Relaxed structures: HfMg on amorphous Al2O3

The learned potential PET-MAD made the oxide and the electrode by melting and quenching. DFT then relaxed the atoms toward forces of 0.1 eV/Å.

A periodic stack of oxide and electrode (Al58Hf27Mg26O87), relaxed in r2SCAN:
198
Lattice="10.5 0 0 0 10.5 0 0 0 26.2897" pbc="T T T"
O 10.234 0.081 0.03
O 7.713 8.811 0.184
Al 10.032 3.757 0.469
O 2.075 6.367 0.67
O 7.048 6.068 0.807
Al 0.418 6.753 0.76
O 1.355 3.657 1.17
O 4.311 5.023 1.291
O 4.43 2.134 1.358
O 9.243 2.339 1.356
O 9.974 5.346 1.391
O 6.75 3.59 1.524
O 2.651 9.984 1.483
Al 5.024 0.349 1.634
O 6.816 0.658 1.653
Al 10.114 0.79 1.671
O 0.416 8.181 1.881
Al 7.387 9.436 1.874
Al 7.615 2.16 2.085
Al 5.072 3.597 2.118
Al 2.995 5.949 2.068
O 5.615 9.049 2.108
O 1.054 1.451 2.351
O 9.099 10.037 2.433
Al 1.97 8.746 2.517
Al 7.111 6.304 2.579
O 7.93 7.876 2.739
O 3.235 7.576 2.829
Al 1.529 3.274 2.894
Al 2.538 0.747 3.048
Al 9.723 5.125 3.134
Al 9.582 8.373 3.146
O 4.289 0.415 3.314
O 2.328 5.018 3.435
Al 4.863 8.079 3.4
O 8.018 5.053 3.48
O 5.64 6.488 3.551
O 10.152 6.668 3.717
O 7.718 2.275 3.813
O 0.04 3.722 3.797
O 5.504 3.859 3.815
O 2.611 2.33 3.935
O 1.702 9.861 3.917
Al 7.301 3.831 4.613
O 9.925 1.077 4.925
Al 5.006 5.181 4.926
O 9.972 8.773 4.881
Al 4.922 0.183 4.966
O 4.86 8.895 4.987
Al 0.454 10.176 5.236
Al 10.313 2.771 5.301
Al 2.438 5.484 5.259
O 6.495 0.617 5.426
Al 8.096 1.272 5.426
Al 10.171 7.085 5.403
O 3.874 6.532 5.461
Al 2.912 2.547 5.676
O 3.599 4.165 5.686
O 8.66 3.169 5.869
O 6.482 4.878 5.933
O 3.601 0.889 6.009
O 1.037 6.175 6.037
O 1.267 2.906 6.284
O 8.903 6.513 6.388
Al 4.546 7.866 6.424
O 1.072 10.257 6.848
Al 7.381 6.124 7.176
O 5.96 7.275 7.295
Al 2.733 10.454 7.399
O 3.439 8.769 7.452
Mg 10.317 5.81 7.745
Mg 6.016 3.87 7.92
Mg 8.786 2.759 7.996
Mg 7.441 0.115 8.348
Mg 1.416 3.076 8.441
Mg 0.016 0.151 8.689
Mg 4.571 1.465 8.921
Hf 5.938 7.033 9.525
Hf 3.328 8.538 9.572
Mg 3.865 4.362 9.882
Hf 8.181 5.111 9.866
Mg 8.906 7.979 9.958
Hf 6.927 2.302 10.495
Mg 2.341 0.939 10.58
Hf 0.953 5.753 10.555
Hf 9.98 2.809 10.855
Hf 5.737 9.845 10.933
Mg 0.927 8.749 11.402
Hf 8.612 0.155 11.576
Hf 3.838 6.553 11.938
Hf 6.182 4.732 12.027
Hf 2.077 3.734 12.3
Hf 6.844 7.551 12.501
Hf 4.774 2.199 12.703
Hf 9.316 5.418 12.723
Mg 3.425 9.677 12.927
Hf 0.633 0.939 13.06
Hf 8.114 2.617 13.39
Hf 1.469 6.456 13.583
Mg 9.548 8.488 13.677
Hf 6.472 0.019 13.833
Hf 3.687 4.599 14.621
Hf 0.393 3.34 14.776
Mg 4.57 7.578 14.826
Hf 6.932 5.301 14.865
Hf 2.913 1.766 14.984
Hf 9.14 0.631 15.252
Mg 1.47 9.282 15.357
Hf 5.892 2.578 15.575
Hf 9.787 6.096 15.757
Mg 7.42 8.352 15.798
Mg 4.84 10.102 16.351
Hf 8.628 3.408 16.564
Mg 2.233 6.758 16.755
Mg 0.762 1.234 17.213
Hf 2.094 3.875 17.253
Mg 4.854 5.077 17.464
Mg 7.418 0.676 17.69
Mg 7.632 6.027 17.834
Mg 9.953 8.757 17.759
Mg 4.096 1.806 18.091
Mg 2.747 9.407 18.233
O 1.221 5.401 18.515
Al 10.04 4.938 18.98
O 6.227 5.404 19.143
Mg 6.601 3.47 19.264
O 7.202 10.35 19.542
Al 5.369 9.701 19.717
Al 1.661 2.531 19.8
Al 2.442 5.681 19.829
O 8.114 2.434 19.928
O 9.485 8.513 19.86
O 3.755 9.054 19.902
O 0.128 3.591 20.1
O 6.297 8.041 20.114
O 1.646 7.362 20.244
Al 7.864 8.896 20.331
Al 5.665 6.409 20.439
O 0.543 1.204 20.547
O 9.831 5.865 20.65
O 3.965 6.139 20.711
Al 6.995 1.248 20.77
Al 9.57 2.188 20.916
O 5.727 2.539 20.916
Al 0 7.476 20.858
Al 2.85 8.285 21.132
O 5.64 0.026 21.409
O 2.762 2.066 21.426
O 1.863 5.05 21.62
O 8.522 0.866 21.75
Al 0.119 4.681 21.769
Al 1.597 0.819 21.876
O 1.969 9.609 21.919
Al 4.362 2.528 22.047
O 7.849 8.775 22.132
O 6.299 6.174 22.189
O 10.039 3.12 22.407
Al 3.299 5.649 22.513
O 4.493 4.212 22.649
O 3.237 7.492 22.621
O 0.138 7.773 22.679
Al 6.69 7.732 22.964
Al 8.451 10.228 23.046
Al 5.409 10.439 23.144
Al 6.12 4.668 23.227
O 7.443 3.495 23.309
O 9.856 5.335 23.424
Al 1.045 9.219 23.432
O 0.845 0.567 23.46
O 5.295 8.701 23.546
O 4.599 1.487 23.586
O 6.983 0.307 23.865
Al 9.3 3.661 23.96
Al 9.551 6.979 23.95
O 9.573 9.417 24.125
Al 7.333 1.982 24.292
O 3.298 5.944 24.341
O 7.707 7.2 24.334
Al 3.783 7.749 24.32
O 9.047 1.776 24.458
O 2.415 9.012 24.77
Al 0.204 1.289 24.947
O 5.904 5.032 24.975
O 0.428 3.172 25.211
O 3.63 3.512 25.48
Al 4.668 2.011 25.59
O 6.345 2.546 25.578
O 8.674 4.187 25.646
O 10.114 7.457 25.635
O 1.982 1.278 25.698
Al 4.244 5.347 25.698
O 4.912 7.289 25.721
Al 9.345 9.11 25.833
Al 6.704 7.349 25.908
Al 2.054 3.017 25.991
Al 2.813 10.26 26.027
O 4.524 0.239 26.074
Al 7.014 4.325 26.208

A periodic stack of oxide and electrode (Al58Hf27Mg26O87), relaxed in r2SCAN:
198
Lattice="10.5 0 0 0 10.5 0 0 0 27.0169" pbc="T T T"
O 6.591 3.486 0.045
O 7.206 8.569 0.022
Al 9.056 8.598 0.142
O 9.304 4.114 0.188
O 2.376 7.562 0.193
O 4.001 4.2 0.314
O 4.327 1.413 0.419
Al 6.104 1.829 0.385
O 6.58 5.961 0.436
Al 0.632 0.693 0.517
Al 3.12 5.874 0.455
Al 3.127 2.731 0.675
O 1.526 5.168 0.684
Al 3.854 10.192 0.715
Al 7.716 4.682 1.067
O 2.024 10.104 1.062
Al 5.995 7.52 1.237
Al 10.479 4.914 1.387
Al 1.525 8.389 1.453
O 10.207 8.368 1.608
O 5.208 9.425 1.56
O 4.381 6.655 1.717
O 10.389 1.57 1.861
O 6.558 1.354 2.033
O 8.999 5.716 2.023
O 2.683 2.588 2.387
O 7.273 4.121 2.72
O 6.907 7.937 2.717
Al 6.549 10.004 2.653
O 8.453 10.051 2.82
O 0.512 4.199 2.932
Al 0.992 2.519 3.036
O 2.243 7.921 3.037
Al 9.223 1.099 3.236
Al 9.36 8.548 3.209
Al 6.59 2.611 3.317
Al 3.642 6.745 3.3
Al 8.435 5.388 3.746
Al 3.402 3.494 3.8
O 3.007 5.19 3.801
O 0.14 1.486 4.241
O 8.043 2.059 4.154
O 4.976 2.739 4.197
O 9.031 7.175 4.247
O 6.014 10.138 4.251
Al 6.487 7.478 4.38
O 0.105 9.261 4.368
O 4.705 7.511 4.511
Al 1.573 8.32 4.648
Al 0.956 4.932 4.684
O 1.917 3.1 4.785
O 6.929 5.78 4.778
O 9.644 4.748 4.923
O 1.237 6.709 5.249
O 7.282 8.329 5.721
Al 0.851 2.053 5.779
O 2.705 9.103 5.784
Al 6.708 10.097 5.829
O 8.541 0.212 5.937
Al 8.139 1.991 6.002
Al 4.998 2.347 6.043
Al 8.784 7.433 6.043
Al 10.115 9.971 5.987
Al 4.18 8.139 6.118
O 6.428 1.377 6.322
O 1.016 0.449 6.516
O 7.804 3.659 6.489
O 5.091 4.06 6.497
Al 6.742 5.041 6.466
O 9.894 2.517 6.657
Al 9.501 4.397 6.743
O 0.92 4.696 6.66
O 3.487 6.636 6.736
O 3.587 1.532 6.777
O 5.253 9.374 6.809
O 9.851 8.529 6.923
Al 1.683 6.34 7.013
O 8.484 6.035 7.077
Al 2.643 10.408 7.181
Hf 4.47 5.38 7.989
Mg 10.353 1.967 8.66
Hf 5.423 9.573 8.843
Mg 9.431 8.991 8.933
Hf 3.635 1.937 8.955
Hf 7.182 6.528 8.993
Hf 1.628 4.402 9.115
Mg 6.726 3.37 9.465
Mg 1.553 7.268 9.669
Hf 2.875 9.951 10.356
Mg 8.359 1.06 10.588
Hf 4.522 7.301 10.649
Hf 9.512 4.272 10.752
Hf 4.186 4.255 10.859
Hf 1.65 2.426 11.114
Hf 7.146 8.738 11.174
Hf 5.327 0.89 11.415
Hf 9.608 7.162 11.609
Hf 6.955 5.741 11.862
Hf 1.559 5.246 12.113
Mg 10.48 10.134 12.069
Mg 7.376 2.995 12.621
Hf 2.186 8.07 12.68
Hf 2.723 0.649 13.246
Hf 10.151 2.423 13.274
Hf 4.902 9.103 13.298
Hf 4.345 6.077 13.438
Mg 4.856 3.039 13.622
Hf 7.732 0.13 13.681
Hf 9.555 5.222 13.743
Mg 7.455 7.663 14.152
Mg 2.225 3.364 14.471
Mg 10.2 8.298 14.546
Mg 6.833 5.048 15.032
Mg 1.855 6.187 15.231
Hf 10.412 0.637 15.466
Hf 5.096 0.763 15.568
Mg 2.587 9.183 15.59
Hf 7.793 2.231 15.695
Mg 5.058 7.493 16.01
Mg 10.434 3.675 16.151
Mg 4.577 4.01 16.464
Hf 7.69 10.042 16.738
Mg 9.951 6.545 17.056
Mg 2.531 1.609 17.15
Mg 7.805 4.403 17.813
Mg 0.448 9.373 18.005
Mg 9.475 1.803 18.184
Mg 2.065 4.875 18.157
Mg 7.275 7.357 18.187
Hf 6.176 1.943 18.313
Mg 4.684 9.585 18.275
O 0.23 2.011 19.794
O 3.912 8.346 19.815
O 1.238 9.783 19.947
Mg 7.589 10.17 19.915
O 2.106 4.79 20.124
O 6.844 7.173 20.102
Al 6.285 4.423 20.233
O 6.013 2.575 20.372
Al 0.707 5.901 20.534
Al 0.002 0.428 20.554
Al 5.15 7.332 20.612
O 4.789 5.469 20.676
Al 2.439 8.765 20.686
O 9.289 9.701 20.832
O 9.697 6.79 21.126
Al 0.641 2.86 21.291
Al 3.403 4.339 21.276
Al 7.924 6.591 21.35
O 1.818 7.206 21.39
O 2.364 2.737 21.727
O 7.166 0.376 21.871
O 0.194 4.495 21.872
O 7.21 5.065 21.87
Al 9.661 8.401 21.895
O 5.525 8.526 21.921
Al 5.943 1.81 22.008
O 10.125 1.487 22.131
O 2.736 9.59 22.279
O 4.686 3.269 22.42
O 8.069 7.934 22.557
O 4.63 0.742 22.76
O 3.188 5.236 22.876
Al 7.051 9.341 22.923
Al 8.539 1.275 22.976
Al 3.338 1.936 22.985
O 7.284 2.576 23.022
Al 2.438 6.79 23.006
Al 4.427 9.33 23.042
O 0.151 8.95 23.227
Al 7.268 4.286 23.469
Al 0.025 4.94 23.558
Al 1.603 9.913 23.614
O 1.922 1.097 23.939
Al 4.311 4.301 23.858
O 0.902 6.448 23.917
O 3.59 7.826 23.854
O 8.312 10.312 24.021
O 8.84 4.717 24.219
O 5.867 9.327 24.237
O 3.354 3.008 24.567
O 5.873 4.637 24.609
Al 0.308 7.926 24.748
O 0.6 3.76 24.775
O 9.076 2.041 24.996
Al 1.754 2.473 25.059
O 1.734 8.937 25.116
Al 9.46 3.627 25.544
Al 8.487 0.557 25.613
Al 3.289 7.937 25.663
O 9.643 7.61 25.909
O 4.133 6.268 25.986
Al 6.07 9.501 25.96
O 4.3 9.319 26.238
O 6.814 0.625 26.283
Al 5.479 4.931 26.455
O 1.676 2.008 26.77
O 9.671 10.342 26.766

A periodic stack of oxide and electrode (Al58Hf27Mg26O87), relaxed in r2SCAN:
198
Lattice="10.5 0 0 0 10.5 0 0 0 27.4415" pbc="T T T"
O 4.825 2.206 0.02
O 4.237 5.061 0.066
O 7.062 3.915 0.21
Al 5.978 8.376 0.239
O 5.849 10.062 0.271
Al 5.399 3.818 0.517
O 0.768 1.39 0.554
Al 0.937 3.162 0.611
O 7.724 7.964 0.563
Al 2.67 5.069 0.883
O 0.666 9.339 0.986
Al 5.7 1.012 1.109
O 4.676 7.689 1.144
Al 8.123 3.175 1.339
O 9.906 3.672 1.362
O 7.462 1.482 1.566
O 2.469 3.451 1.612
Al 0.498 7.633 1.668
O 1.862 6.344 1.755
Al 0.823 0.278 1.971
O 5.16 3.876 2.343
O 9.415 6.702 2.255
Al 7.876 7.568 2.301
O 4.45 1.182 2.463
Al 9.657 4.971 2.66
Al 3.719 2.829 2.81
O 8.013 4.285 2.769
O 6.441 6.596 2.792
Al 4.82 7.465 2.842
Al 8.192 0.474 2.945
O 9.964 0.529 3.033
O 7.831 9.154 3.135
Al 6.409 4.851 3.24
O 1.953 0.194 3.32
O 0.925 7.872 3.47
Al 1.905 6.344 3.564
Al 3.713 10.462 3.587
O 3.764 6.321 3.724
O 4.655 8.96 3.74
O 0.508 5.104 3.782
O 7.567 1.414 4.204
O 3.014 2.948 4.346
Al 0.44 0.143 4.653
O 6.401 4.724 4.952
Al 8.006 8.823 4.971
O 9.682 9.351 5.114
O 4.12 0.32 5.234
O 7.728 7.151 5.249
Al 0.51 8.066 5.248
O 0.432 1.734 5.438
O 1.917 6.438 5.379
Al 0.312 5.329 5.607
Al 3.696 6.339 5.586
Al 1.96 2.734 5.692
O 9.146 4.471 5.674
O 1.523 9.475 5.727
O 6.797 9.875 5.741
Al 7.128 1.233 5.829
Al 5.048 9.368 5.825
Al 7.749 5.546 5.904
O 5.705 2.318 6.348
O 10.23 6.86 6.312
O 4.428 7.779 6.309
Al 9.794 2.892 6.393
Al 5.599 4.109 6.425
O 0.917 3.927 6.459
O 4.109 4.947 6.498
Al 4.292 1.294 6.681
O 8.416 1.855 6.855
O 2.781 2.008 7.056
O 6.9 4.928 7.396
Al 1.776 9.38 7.493
O 4.972 10.373 7.486
Mg 10.423 6.908 8.299
Mg 3.985 7.555 8.338
Mg 1.678 1.56 8.647
Mg 8.148 1.875 8.857
Mg 7.016 7.931 9.184
Hf 9.737 9.67 9.176
Hf 7.196 4.822 9.478
Hf 4.911 10.357 9.52
Mg 10.402 4.168 9.697
Hf 2.078 9.226 10.061
Mg 3.878 4.332 10.554
Mg 1.709 6.48 11.001
Hf 9.028 6.732 11.044
Hf 7.656 10.13 11.031
Hf 10.199 1.437 11.081
Hf 4.792 7.797 11.279
Hf 2.741 1.292 11.381
Hf 6.133 2.395 11.406
Hf 10.387 9.222 12.098
Hf 8.715 3.882 12.344
Hf 6.31 5.401 12.267
Hf 1.252 3.61 12.459
Hf 5.183 10.421 12.672
Hf 2.575 8.773 13.123
Mg 3.438 5.644 13.381
Hf 7.739 8.325 13.384
Hf 8.449 0.795 13.649
Mg 0.107 6.266 13.696
Hf 3.834 2.426 13.764
Hf 1.08 0.956 13.952
Hf 6.6 3.209 14.335
Mg 5.092 7.796 14.575
Hf 7.754 5.775 14.939
Mg 10.34 8.866 15.081
Hf 9.484 3.23 15.313
Hf 6.169 0.432 15.389
Mg 1.923 4.114 15.448
Mg 2.386 7.1 15.944
Mg 3.369 10.014 15.958
Mg 4.895 5.113 16.076
Hf 7.446 8.32 16.383
Hf 8.77 0.522 16.802
Mg 4.154 2.221 16.893
Mg 10.134 6.171 16.909
Mg 1.19 1.614 17.006
Mg 6.994 2.935 17.337
Mg 0.845 9.231 17.722
Mg 7.448 5.74 18.106
Mg 4.707 7.501 18.086
Hf 6.071 10.309 18.139
Mg 2.472 4.591 18.273
Mg 9.746 3.299 18.477
Mg 8.573 8.535 19.099
O 4.071 7.615 20.056
Al 7.575 3.837 20.235
O 5.68 10.258 20.229
O 9.108 2.973 20.339
O 2.424 4.92 20.291
Al 2.86 6.553 20.77
O 1.291 7.399 20.855
Al 4.454 9.127 20.89
O 1.062 2.25 20.954
O 6.34 2.634 20.959
O 2.859 10.009 20.952
Al 9.046 6.438 21.052
O 8.68 8.22 21.138
Al 6.618 0.9 21.229
Al 1.331 9.101 21.196
O 0.129 10.394 21.217
O 3.457 2.424 21.264
Al 9.863 1.764 21.371
Al 2.076 3.619 21.384
O 8.313 0.667 21.485
Al 2.311 1.088 21.527
O 7.759 5.229 21.485
Al 4.891 3.208 21.808
O 5.03 4.92 21.853
Al 9.137 9.688 21.943
O 4.89 8.696 22.537
O 9.983 6.285 22.63
O 2.909 6.619 22.585
Al 6.524 5.094 22.734
O 5.917 0.695 22.825
Al 1.155 6.997 22.903
O 1.188 8.753 22.95
O 10 2.338 23.121
O 1.862 0.835 23.232
O 1.963 3.752 23.191
Al 4.344 7.154 23.491
O 4.684 3.007 23.605
O 7.091 3.567 23.567
O 6.165 6.591 23.635
O 9.432 9.873 23.676
Al 5.268 9.854 23.95
Al 0.723 10.089 24.047
Al 6.083 1.976 24.113
Al 1.167 2.257 24.121
Al 8.679 2.963 24.145
Al 3.378 3.955 24.304
Al 9.665 5.89 24.359
O 0.845 6.394 24.668
O 6.895 9.264 24.654
O 7.762 1.53 24.833
O 3.963 5.595 24.781
O 4.078 8.559 24.774
O 9.42 4.305 24.931
Al 6.926 7.511 24.895
Al 8.334 10.356 24.985
O 4.984 0.805 25.056
O 0.407 1.063 25.27
O 8.601 7.106 25.281
O 2.699 2.679 25.408
O 1.145 9.154 25.53
Al 2.823 8.917 25.981
Al 3.762 1.404 26.173
Al 4.303 6.386 26.335
O 5.847 7.243 26.274
Al 1.188 6.346 26.366
O 9.229 9.775 26.43
O 2.739 7.21 26.631
O 2.844 0.015 26.735
Al 0.611 10.47 26.721
Al 9.069 8.039 26.802
O 1.416 4.699 27.101
O 10.47 7.137 27.355

A periodic stack of oxide and electrode (Al58Hf27Mg26O87), relaxed in r2SCAN:
198
Lattice="10.5 0 0 0 10.5 0 0 0 27.7745" pbc="T T T"
Al 3.665 1.454 0.058
O 5.609 7.728 0.155
O 5.005 0.133 0.374
Al 9.313 5.538 0.364
Al 2.035 5.777 0.442
Al 6.089 3.457 0.533
Al 9.781 9.974 0.482
O 8.662 3.856 0.58
Al 4.384 8.985 0.566
Al 6.702 0.28 0.774
O 7.043 1.988 0.792
O 8.159 6.668 0.845
O 9.838 1.188 0.888
O 1.088 9.829 0.898
O 0.368 5.357 1.146
Al 6.536 6.623 1.311
O 2.251 7.382 1.278
Al 1.202 1.187 1.465
O 5.732 4.981 1.496
Al 8.722 2.355 1.579
O 9.456 8.905 1.849
O 3.09 1.526 1.894
O 2.617 4.81 1.962
O 4.021 9.116 2.307
O 6.811 9.925 2.37
Al 4.249 4.977 2.535
O 0.605 2.786 2.555
Al 0.99 4.481 2.615
Al 2.911 7.797 2.83
Al 8.037 8.673 2.858
O 6.831 7.343 2.95
O 0.743 0.39 3.145
Al 0.168 9.27 3.138
O 8.121 2.184 3.158
O 4.248 6.634 3.161
Al 5.257 9.926 3.304
Al 3.73 2.096 3.45
O 5.234 1.131 3.729
O 4.459 3.75 3.754
O 1.526 8.305 3.821
Al 0.76 1.832 4.124
Al 5.588 7.192 4.241
O 9.207 8.918 4.2
Al 6.931 1.693 4.285
O 0.781 4.911 4.349
O 2.459 2.007 4.673
O 5.337 8.868 4.678
O 6.589 3.073 5.306
O 5.856 5.896 5.339
O 7.485 0.462 5.443
O 10.177 1.899 5.412
Al 5.227 4.216 5.512
O 2.748 6.557 5.473
Al 1.575 7.792 5.589
Al 2.24 4.939 5.65
Al 10.123 5.381 5.803
O 10.388 7.162 5.89
Al 9.157 8.467 5.909
O 7.556 7.875 6.182
Al 8.981 1.021 6.266
O 3.605 3.977 6.27
O 8.449 5.077 6.277
Mg 6.302 9.508 6.343
Mg 2.906 2.024 6.657
Al 7.56 3.571 6.733
O 0.913 4.692 6.816
O 1.821 9.03 6.755
O 9.696 9.941 6.795
Al 6.938 6.286 6.865
O 6.067 4.381 7.304
O 8.461 2.267 7.445
O 1.895 0.85 7.901
Mg 3.41 9.452 7.925
Al 0.711 9.967 7.85
Al 1.259 4.475 8.582
Hf 4.373 4.22 8.671
Mg 5.582 0.853 8.924
Mg 5.52 7.658 9.05
Mg 9.418 2.796 9.181
Mg 2.582 6.838 9.66
Hf 2.695 1.449 9.761
Mg 7.13 5.243 9.962
Mg 8.675 0.076 10.392
Mg 0.825 9.207 10.614
Mg 10.03 5.496 10.801
Hf 2.332 4.157 11.046
Hf 5.177 3.092 11.139
Hf 3.724 9.183 11.478
Mg 6.796 8.242 11.67
Mg 6.11 0.525 11.804
Hf 4.665 5.954 11.78
Hf 0.397 1.638 11.949
Hf 8.25 2.97 12.019
Hf 1.906 6.829 12.708
Mg 9.576 8.066 12.721
Hf 3.123 1.954 12.995
Hf 7.471 5.485 13.15
Hf 8.615 0.384 13.478
Hf 0.411 4.263 13.488
Hf 1.794 9.793 13.641
Hf 5.922 2.994 14.223
Mg 4.274 7.673 14.253
Hf 4.955 0.023 14.441
Hf 3.388 4.778 14.367
Hf 7.095 8.456 14.677
Hf 0.708 1.664 14.973
Hf 8.587 3.306 15.045
Mg 9.527 6.39 15.196
Hf 10.032 9.438 15.641
Hf 6.205 5.722 15.947
Mg 1.88 7.168 15.931
Hf 3.608 2.258 15.978
Hf 7.414 0.328 16.325
Mg 1.072 4.183 16.56
Mg 2.444 10.044 16.575
Hf 5.292 8.791 17.033
Hf 8.156 8 17.344
Hf 6.313 2.899 17.364
Mg 8.753 4.905 17.633
Mg 9.616 2.032 17.775
Mg 3.739 4.289 18.402
Mg 0.443 8.922 18.48
Mg 3.777 1.062 18.846
Mg 6.553 5.957 19.168
Mg 7.554 0.172 19.283
O 8.589 5.582 19.518
Al 9.599 7.054 20.046
Al 9.721 4.239 20.167
O 0.402 8.386 20.344
O 2.906 4.157 20.398
O 2.79 1.212 20.59
O 0.322 5.621 20.582
O 0.244 2.663 20.788
O 8.592 0.412 21.108
Al 4.695 4.836 21.074
Al 2.049 2.758 21.235
O 6.331 5.89 21.25
Al 1.915 5.462 21.403
O 8.486 7.729 21.363
O 8.445 3.633 21.462
Al 9.27 2.001 21.556
O 3.597 6.1 21.81
Al 1.123 8.635 21.869
Al 8.793 9.385 22
Al 3.368 0.483 22.078
Al 7.146 4.59 22.224
O 2.765 9.261 22.173
O 5.575 3.678 22.339
Al 6.936 7.311 22.314
O 1.622 4.076 22.535
O 1.468 7.001 22.547
Al 3.508 7.604 22.827
O 5.258 7.991 22.769
O 10.397 9.458 22.846
O 3.146 2.147 22.873
O 4.902 0.404 22.951
O 7.411 9.095 23.073
O 9.515 1.942 23.313
O 7.561 5.936 23.45
Al 5.117 2.303 23.545
Al 5.791 9.511 23.581
Al 2.595 3.625 23.99
Al 0.777 6.175 23.983
O 9.982 4.963 24.065
O 6.675 1.756 24.232
Al 10.22 3.24 24.342
Al 8.305 1.365 24.535
O 2.222 5.352 24.593
O 10.129 7.464 24.567
O 3.052 7.92 24.587
Al 10.49 9.293 24.663
O 4.234 3.444 24.768
Al 8.732 6.285 24.816
O 1.31 2.68 24.908
O 8.924 10.237 25.019
O 1.484 10.139 25.152
O 5.279 9.131 25.287
Al 3.393 9.536 25.474
O 8.988 2.676 25.591
O 4.868 6.171 25.638
O 7.578 7.593 25.692
Al 1.857 1.268 25.843
Al 3.009 6.436 25.756
O 3.566 0.799 25.949
Al 5.827 7.563 26.05
Al 4.662 4.333 26.274
Al 8.431 9.023 26.252
O 9.004 5.383 26.37
Al 8.197 3.835 26.599
O 6.483 4.143 26.696
O 1.507 6.857 26.768
O 10.15 8.902 26.812
O 3.253 5.148 27.093
O 3.155 8.876 27.112
O 1.837 1.653 27.559
O 7.935 9.96 27.627
O 4.55 2.964 27.667
Al 1.479 8.411 27.663
